Relaxed structures: P63/mmc LiO(0001) on I-42d CdGeAs2(100)

8 cells of LiO(0001) on 1 of CdGeAs2(100), with [11-20] along [010]; the film is strained by +4.9% and −3.9% in the plane and +0.3% along its normal. The learned potential PET-MAD placed the film on the substrate, for up to three pairs of terminations. DFT then relaxed up to 6 Å on each side of the interface, with the rest of the substrate held and the rest of the film rigid, and the same atoms of each slab alone.

The interface (32 As, 16 Cd, 16 Ge, 80 Li and 80 O atoms), relaxed in r2SCAN+rVV10:
224
Lattice="5.96 0 0 0 11.2657 0 0 0 56" pbc="T T F"
Ge 2.378 1.925 6.534
Cd 3.03 8.522 7.881
As 4.957 6.931 8.103
As 2.223 3.547 8.26
As 3.95 1.732 8.417
As 1.205 10.197 8.426
Cd 3.168 5.803 9.719
Ge 5.889 8.477 9.738
Cd 0.104 2.871 9.765
Ge 2.9 0.016 9.867
As 4.443 9.884 11.138
As 1.324 7.047 11.225
As 1.615 1.415 11.359
As 4.479 4.24 11.417
Cd 0 0 12.767
Ge 2.98 2.816 12.767
Ge 0 5.633 12.767
Cd 2.98 8.449 12.767
As 1.49 4.225 14.086
As 4.299 1.408 14.257
As 4.641 7.041 14.257
As 1.49 9.857 14.428
Ge 2.98 0 15.747
Cd 0 2.816 15.747
Cd 2.98 5.633 15.747
Ge 0 8.449 15.747
As 4.47 9.857 17.066
As 1.661 1.408 17.237
As 1.319 7.041 17.237
As 4.47 4.225 17.407
Cd 0 0 18.727
Ge 2.98 2.816 18.727
Ge 0 5.633 18.727
Cd 2.98 8.449 18.727
As 1.49 4.225 20.046
As 4.299 1.408 20.217
As 4.641 7.041 20.217
As 1.49 9.857 20.388
Ge 2.98 0 21.707
Cd 0 2.816 21.707
Cd 2.98 5.633 21.707
Ge 0 8.449 21.707
As 4.47 9.857 23.026
As 1.661 1.408 23.197
As 1.319 7.041 23.197
As 4.47 4.225 23.368
Cd 0 0 24.687
Ge 2.98 2.816 24.687
Ge 0 5.633 24.687
Cd 2.98 8.449 24.687
As 1.452 4.187 25.994
As 4.306 1.426 26.17
As 1.593 9.992 26.236
As 4.755 7.076 26.307
Ge 0.108 8.763 27.619
Ge 2.926 0.114 27.698
Cd 5.904 2.775 27.748
Cd 2.692 5.619 27.79
Ge 5.508 5.886 28.553
As 4.312 9.788 28.945
As 1.788 1.571 29.219
As 1.259 7.364 29.276
As 4.306 4.188 29.479
Cd 5.901 0.166 30.485
Li 2.823 0.417 31.385
Li 1.348 3.125 31.376
Li 5.71 5.908 31.427
Li 4.24 8.671 31.359
O 4.323 10.602 32.006
O 1.248 4.928 32.109
O 2.784 2.175 32.243
O 5.831 2.188 32.171
O 5.74 7.753 32.163
O 1.376 10.755 32.211
O 4.296 5.096 32.327
O 2.817 7.945 32.29
Li 2.87 4.095 32.849
Li 1.414 6.863 32.773
Li 4.339 1.342 32.949
Li 5.667 3.992 32.929
Li 5.903 9.6 32.888
Li 1.29 1.241 33.046
Li 4.176 6.835 33
Li 2.736 9.668 32.986
O 4.31 10.698 33.534
O 1.282 4.978 33.633
O 5.8 2.213 33.708
O 5.747 7.79 33.69
O 1.299 10.68 33.735
O 2.799 2.189 33.77
O 2.795 7.858 33.807
O 4.287 5.016 33.851
Li 5.771 0.252 34.847
Li 1.315 3.145 34.809
Li 5.784 5.909 34.796
Li 2.793 0.302 34.853
Li 4.268 3.142 34.856
Li 2.783 5.875 34.857
Li 1.302 8.614 34.88
Li 4.287 8.633 34.875
O 1.301 1.107 35.989
O 4.284 1.112 35.984
O 2.79 3.943 35.991
O 5.776 3.932 35.989
O 1.303 6.754 35.986
O 4.283 6.759 35.992
O 2.794 9.561 35.986
O 5.773 9.559 35.981
Li 2.793 2.099 36.744
Li 5.773 2.099 36.744
Li 1.303 4.915 36.744
Li 4.283 4.915 36.744
Li 2.793 7.731 36.744
Li 5.773 7.731 36.744
Li 1.303 10.548 36.744
Li 4.283 10.548 36.744
O 1.303 1.122 37.514
O 4.283 1.122 37.514
O 2.793 3.939 37.514
O 5.773 3.939 37.514
O 1.303 6.755 37.514
O 4.283 6.755 37.514
O 2.793 9.571 37.514
O 5.773 9.571 37.514
Li 2.793 0.236 38.641
Li 5.773 0.236 38.641
Li 1.303 3.052 38.641
Li 4.283 3.052 38.641
Li 2.793 5.869 38.641
Li 5.773 5.869 38.641
Li 1.303 8.685 38.641
Li 4.283 8.685 38.641
O 2.794 2.166 39.767
O 5.774 2.166 39.767
O 1.304 4.982 39.767
O 4.284 4.982 39.767
O 2.794 7.799 39.767
O 5.774 7.799 39.767
O 1.304 10.615 39.767
O 4.284 10.615 39.767
Li 1.304 1.189 40.538
Li 4.284 1.189 40.538
Li 2.793 4.005 40.538
Li 5.774 4.005 40.538
Li 1.304 6.822 40.538
Li 4.284 6.822 40.538
Li 2.793 9.638 40.538
Li 5.774 9.638 40.538
O 2.793 2.166 41.308
O 5.773 2.166 41.308
O 1.303 4.982 41.308
O 4.283 4.982 41.308
O 2.793 7.799 41.308
O 5.773 7.799 41.308
O 1.303 10.615 41.308
O 4.283 10.615 41.308
Li 2.793 0.235 42.435
Li 5.773 0.235 42.435
Li 1.303 3.052 42.435
Li 4.283 3.052 42.435
Li 2.793 5.868 42.435
Li 5.773 5.868 42.435
Li 1.303 8.684 42.435
Li 4.283 8.684 42.435
O 1.303 1.122 43.561
O 4.283 1.122 43.561
O 2.793 3.938 43.561
O 5.773 3.938 43.561
O 1.303 6.755 43.561
O 4.283 6.755 43.561
O 2.793 9.571 43.561
O 5.773 9.571 43.561
Li 2.793 2.099 44.332
Li 5.773 2.099 44.332
Li 1.303 4.915 44.332
Li 4.283 4.915 44.332
Li 2.793 7.731 44.332
Li 5.773 7.731 44.332
Li 1.303 10.548 44.332
Li 4.283 10.548 44.332
O 1.303 1.122 45.101
O 4.283 1.122 45.101
O 2.793 3.939 45.101
O 5.773 3.939 45.101
O 1.303 6.755 45.101
O 4.283 6.755 45.101
O 2.793 9.571 45.101
O 5.773 9.571 45.101
Li 2.785 0.238 46.207
Li 5.783 0.265 46.227
Li 1.295 3.054 46.207
Li 4.293 3.081 46.227
Li 2.803 5.898 46.227
Li 5.765 5.871 46.207
Li 1.313 8.714 46.227
Li 4.275 8.687 46.207
O 2.802 2.216 47.248
O 1.312 5.032 47.248
O 5.782 7.849 47.248
O 4.292 10.665 47.248
O 5.761 2.157 47.407
O 4.271 4.974 47.407
O 2.78 7.79 47.407
O 1.29 10.607 47.407
Li 4.177 1.2 48.046
Li 2.688 4.016 48.046
Li 1.198 6.832 48.046
Li 5.668 9.649 48.046
Li 1.418 1.247 48.214
Li 5.888 4.064 48.214
Li 4.398 6.88 48.214
Li 2.908 9.697 48.214
O 2.82 2.288 48.772
O 1.33 5.104 48.772
O 5.8 7.921 48.772
O 4.31 10.737 48.772
O 5.751 2.123 48.933
O 4.261 4.939 48.933
O 2.77 7.756 48.933
O 1.28 10.572 48.933
Li 5.761 0.301 49.504
Li 4.271 3.118 49.504
Li 2.781 5.934 49.504
Li 1.291 8.75 49.504

The strained slab of P63/mmc LiO(0001) alone (80 Li and 80 O atoms), relaxed in r2SCAN+rVV10:
160
Lattice="5.96 0 0 0 11.2657 0 0 0 32" pbc="T T F"
Li 2.789 0.318 7
Li 1.3 3.135 7.001
Li 5.77 5.951 7
Li 4.279 8.767 7
O 2.788 2.143 7.564
O 1.297 4.959 7.565
O 5.767 7.775 7.564
O 4.277 10.592 7.563
O 5.814 2.306 7.752
O 4.324 5.122 7.752
O 2.833 7.939 7.752
O 1.343 10.755 7.752
Li 4.41 1.265 8.304
Li 2.92 4.082 8.305
Li 1.429 6.898 8.306
Li 5.899 9.715 8.305
Li 1.199 1.209 8.488
Li 5.668 4.025 8.488
Li 4.178 6.842 8.487
Li 2.688 9.658 8.487
O 2.781 2.169 9.09
O 1.291 4.985 9.091
O 5.761 7.802 9.09
O 4.271 10.618 9.089
O 5.777 2.223 9.273
O 4.287 5.04 9.272
O 2.797 7.856 9.272
O 1.307 10.672 9.273
Li 5.764 0.243 10.335
Li 2.798 0.279 10.299
Li 1.308 3.097 10.299
Li 4.274 3.058 10.336
Li 2.783 5.875 10.335
Li 5.778 5.912 10.299
Li 1.294 8.693 10.335
Li 4.288 8.727 10.3
O 1.303 1.123 11.447
O 4.281 1.126 11.441
O 2.791 3.942 11.441
O 5.773 3.94 11.447
O 1.301 6.758 11.442
O 4.283 6.757 11.447
O 2.793 9.573 11.447
O 5.771 9.575 11.441
Li 2.792 2.106 12.202
Li 5.772 2.106 12.202
Li 1.302 4.922 12.202
Li 4.282 4.922 12.202
Li 2.792 7.738 12.202
Li 5.772 7.738 12.202
Li 1.302 10.555 12.202
Li 4.282 10.555 12.202
O 1.302 1.129 12.971
O 4.282 1.129 12.971
O 2.792 3.946 12.971
O 5.772 3.946 12.971
O 1.302 6.762 12.971
O 4.282 6.762 12.971
O 2.792 9.578 12.971
O 5.772 9.578 12.971
Li 2.792 0.243 14.098
Li 5.772 0.243 14.098
Li 1.302 3.059 14.098
Li 4.282 3.059 14.098
Li 2.792 5.876 14.098
Li 5.772 5.876 14.098
Li 1.302 8.692 14.098
Li 4.282 8.692 14.098
O 2.792 2.173 15.225
O 5.772 2.173 15.225
O 1.302 4.989 15.225
O 4.282 4.989 15.225
O 2.792 7.806 15.225
O 5.772 7.806 15.225
O 1.302 10.622 15.225
O 4.282 10.622 15.225
Li 1.302 1.196 15.995
Li 4.282 1.196 15.995
Li 2.792 4.012 15.995
Li 5.772 4.012 15.995
Li 1.302 6.829 15.995
Li 4.282 6.829 15.995
Li 2.792 9.645 15.995
Li 5.772 9.645 15.995
O 2.792 2.173 16.765
O 5.772 2.173 16.765
O 1.302 4.989 16.765
O 4.282 4.989 16.765
O 2.792 7.806 16.765
O 5.772 7.806 16.765
O 1.302 10.622 16.765
O 4.282 10.622 16.765
Li 2.792 0.242 17.892
Li 5.772 0.242 17.892
Li 1.302 3.059 17.892
Li 4.282 3.059 17.892
Li 2.792 5.875 17.892
Li 5.772 5.875 17.892
Li 1.302 8.691 17.892
Li 4.282 8.691 17.892
O 1.302 1.129 19.019
O 4.282 1.129 19.019
O 2.792 3.945 19.019
O 5.772 3.945 19.019
O 1.302 6.762 19.019
O 4.282 6.762 19.019
O 2.792 9.578 19.019
O 5.772 9.578 19.019
Li 2.792 2.106 19.789
Li 5.772 2.106 19.789
Li 1.302 4.922 19.789
Li 4.282 4.922 19.789
Li 2.792 7.738 19.789
Li 5.772 7.738 19.789
Li 1.302 10.555 19.789
Li 4.282 10.555 19.789
O 1.302 1.129 20.559
O 4.282 1.129 20.559
O 2.792 3.946 20.559
O 5.772 3.946 20.559
O 1.302 6.762 20.559
O 4.282 6.762 20.559
O 2.792 9.578 20.559
O 5.772 9.578 20.559
Li 2.784 0.245 21.664
Li 5.782 0.272 21.685
Li 1.294 3.061 21.664
Li 4.292 3.088 21.685
Li 2.802 5.905 21.685
Li 5.764 5.878 21.664
Li 1.312 8.721 21.685
Li 4.274 8.694 21.664
O 2.801 2.223 22.706
O 1.311 5.039 22.706
O 5.781 7.856 22.706
O 4.291 10.672 22.706
O 5.759 2.164 22.864
O 4.269 4.981 22.864
O 2.779 7.797 22.864
O 1.289 10.614 22.864
Li 4.176 1.207 23.503
Li 2.686 4.023 23.503
Li 1.196 6.839 23.503
Li 5.666 9.656 23.503
Li 1.417 1.254 23.671
Li 5.887 4.071 23.671
Li 4.397 6.887 23.671
Li 2.907 9.704 23.671
O 2.819 2.295 24.23
O 1.329 5.111 24.23
O 5.799 7.928 24.23
O 4.309 10.744 24.23
O 5.749 2.13 24.39
O 4.26 4.946 24.39
O 2.769 7.763 24.39
O 1.279 10.579 24.39
Li 5.76 0.308 24.962
Li 4.27 3.125 24.962
Li 2.78 5.941 24.962
Li 1.29 8.757 24.962

The interface (32 As, 16 Cd, 16 Ge, 80 Li and 80 O atoms), relaxed in r2SCAN+rVV10:
224
Lattice="5.96 0 0 0 11.2657 0 0 0 57.6" pbc="T T F"
As 4.866 0.452 6.769
As 0.744 10.051 6.977
Ge 2.952 11.015 8.323
Ge 5.455 8.421 8.426
Cd 5.536 2.296 8.504
Cd 3.569 6.512 8.612
As 1.783 1.492 9.641
As 1.208 7.091 9.648
As 4.446 4.28 9.861
As 4.308 9.88 9.987
Cd 0.122 0.12 11.232
Ge 2.983 2.848 11.246
Ge 0.046 5.62 11.221
Cd 2.813 8.306 11.356
As 1.49 4.225 12.578
As 4.299 1.408 12.749
As 4.641 7.041 12.749
As 1.49 9.857 12.92
Ge 2.98 0 14.239
Cd 0 2.816 14.239
Cd 2.98 5.633 14.239
Ge 0 8.449 14.239
As 4.47 9.857 15.558
As 1.661 1.408 15.729
As 1.319 7.041 15.729
As 4.47 4.225 15.9
Cd 0 0 17.219
Ge 2.98 2.816 17.219
Ge 0 5.633 17.219
Cd 2.98 8.449 17.219
As 1.49 4.225 18.538
As 4.299 1.408 18.709
As 4.641 7.041 18.709
As 1.49 9.857 18.88
Ge 2.98 0 20.199
Cd 0 2.816 20.199
Cd 2.98 5.633 20.199
Ge 0 8.449 20.199
As 4.47 9.857 21.518
As 1.661 1.408 21.689
As 1.319 7.041 21.689
As 4.47 4.225 21.86
Cd 0 0 23.179
Ge 2.98 2.816 23.179
Ge 0 5.633 23.179
Cd 2.98 8.449 23.179
As 1.49 4.225 24.498
As 4.299 1.408 24.669
As 4.641 7.041 24.669
As 1.49 9.857 24.84
Cd 0.203 2.634 26.068
Ge 5.939 8.505 26.15
Cd 2.872 5.727 26.186
Ge 2.94 11.252 26.186
As 4.617 4.192 27.425
As 4.515 9.951 27.557
As 1.177 7.117 27.719
As 1.766 1.414 27.797
Cd 3.324 8.018 28.844
Cd 5.365 0.896 28.9
Ge 3.458 2.771 28.994
Ge 5.959 5.404 29.037
As 2.192 4.461 30.354
As 4.05 6.158 30.503
Li 1.827 2.481 32.776
Li 4.755 7.958 32.805
Li 0.323 10.846 32.841
Li 3.312 5.21 32.869
O 1.804 0.598 33.413
O 0.295 9.011 33.428
O 3.31 3.39 33.534
O 4.84 0.408 33.627
O 0.383 3.247 33.644
O 4.787 6.187 33.595
O 3.343 8.84 33.637
O 1.865 6.049 33.669
Li 3.426 1.462 34.154
Li 4.934 4.282 34.201
Li 0.459 7.107 34.188
Li 1.942 9.9 34.165
Li 0.243 1.513 34.327
Li 4.7 9.94 34.329
Li 1.74 4.323 34.38
Li 3.231 7.128 34.389
O 1.818 0.544 34.938
O 0.328 9.003 34.952
O 4.813 0.498 35.143
O 3.319 3.377 35.051
O 4.813 6.203 35.109
O 0.349 3.307 35.158
O 1.835 6.137 35.181
O 3.32 8.948 35.153
Li 1.842 2.43 36.18
Li 4.798 2.464 36.215
Li 3.337 5.241 36.2
Li 0.326 5.295 36.236
Li 4.818 8.047 36.177
Li 1.823 8.092 36.22
Li 0.341 10.881 36.165
Li 3.316 10.911 36.207
O 3.318 1.585 37.348
O 1.828 10.036 37.345
O 0.341 1.59 37.352
O 1.83 4.408 37.357
O 4.81 4.402 37.354
O 0.34 7.22 37.351
O 3.319 7.222 37.358
O 4.811 10.039 37.352
Li 1.829 0.605 38.107
Li 4.809 0.605 38.107
Li 0.339 3.422 38.107
Li 3.319 3.422 38.107
Li 1.829 6.238 38.107
Li 4.809 6.238 38.107
Li 0.339 9.055 38.107
Li 3.319 9.055 38.107
O 0.339 1.582 38.877
O 3.319 1.582 38.877
O 1.829 4.398 38.877
O 4.809 4.398 38.877
O 0.339 7.215 38.877
O 3.319 7.215 38.877
O 1.829 10.031 38.877
O 4.809 10.031 38.877
Li 1.829 2.468 40.004
Li 4.809 2.468 40.004
Li 0.339 5.285 40.004
Li 3.319 5.285 40.004
Li 1.829 8.101 40.004
Li 4.809 8.101 40.004
Li 0.339 10.917 40.004
Li 3.319 10.917 40.004
O 1.83 0.538 41.13
O 4.81 0.538 41.13
O 0.34 3.354 41.13
O 3.32 3.354 41.13
O 1.83 6.171 41.13
O 4.81 6.171 41.13
O 0.34 8.987 41.13
O 3.32 8.987 41.13
Li 0.34 1.515 41.901
Li 3.32 1.515 41.901
Li 1.83 4.331 41.901
Li 4.81 4.331 41.901
Li 0.34 7.148 41.901
Li 3.32 7.148 41.901
Li 1.83 9.964 41.901
Li 4.81 9.964 41.901
O 1.829 0.538 42.671
O 4.809 0.538 42.671
O 0.339 3.354 42.671
O 3.319 3.354 42.671
O 1.829 6.171 42.671
O 4.809 6.171 42.671
O 0.339 8.987 42.671
O 3.319 8.987 42.671
Li 1.829 2.469 43.798
Li 4.809 2.469 43.798
Li 0.339 5.285 43.798
Li 3.319 5.285 43.798
Li 1.829 8.101 43.798
Li 4.809 8.101 43.798
Li 0.339 10.918 43.798
Li 3.319 10.918 43.798
O 0.339 1.582 44.924
O 3.319 1.582 44.924
O 1.829 4.399 44.924
O 4.809 4.399 44.924
O 0.339 7.215 44.924
O 3.319 7.215 44.924
O 1.829 10.031 44.924
O 4.809 10.031 44.924
Li 1.829 0.605 45.695
Li 4.809 0.605 45.695
Li 0.339 3.422 45.695
Li 3.319 3.422 45.695
Li 1.829 6.238 45.695
Li 4.809 6.238 45.695
Li 0.339 9.055 45.695
Li 3.319 9.055 45.695
O 0.339 1.582 46.465
O 3.319 1.582 46.465
O 1.829 4.398 46.465
O 4.809 4.398 46.465
O 0.339 7.215 46.465
O 3.319 7.215 46.465
O 1.829 10.031 46.465
O 4.809 10.031 46.465
Li 4.819 2.439 47.591
Li 1.821 2.466 47.57
Li 0.349 5.255 47.591
Li 3.311 5.282 47.57
Li 1.839 8.072 47.591
Li 4.801 8.099 47.57
Li 0.331 10.915 47.57
Li 3.329 10.888 47.591
O 1.838 0.488 48.611
O 3.328 3.305 48.611
O 4.818 6.121 48.611
O 0.348 8.937 48.611
O 4.797 0.547 48.77
O 0.327 3.363 48.77
O 1.816 6.179 48.77
O 3.307 8.996 48.77
Li 3.214 1.504 49.409
Li 4.704 4.321 49.409
Li 0.234 7.137 49.409
Li 1.724 9.954 49.409
Li 0.454 1.457 49.577
Li 1.944 4.273 49.577
Li 3.434 7.089 49.577
Li 4.924 9.906 49.577
O 1.856 0.416 50.135
O 3.346 3.232 50.135
O 4.836 6.049 50.135
O 0.366 8.865 50.135
O 4.787 0.581 50.296
O 0.317 3.397 50.296
O 1.807 6.214 50.296
O 3.297 9.03 50.296
Li 4.797 2.403 50.867
Li 0.327 5.219 50.867
Li 1.817 8.036 50.867
Li 3.307 10.852 50.867
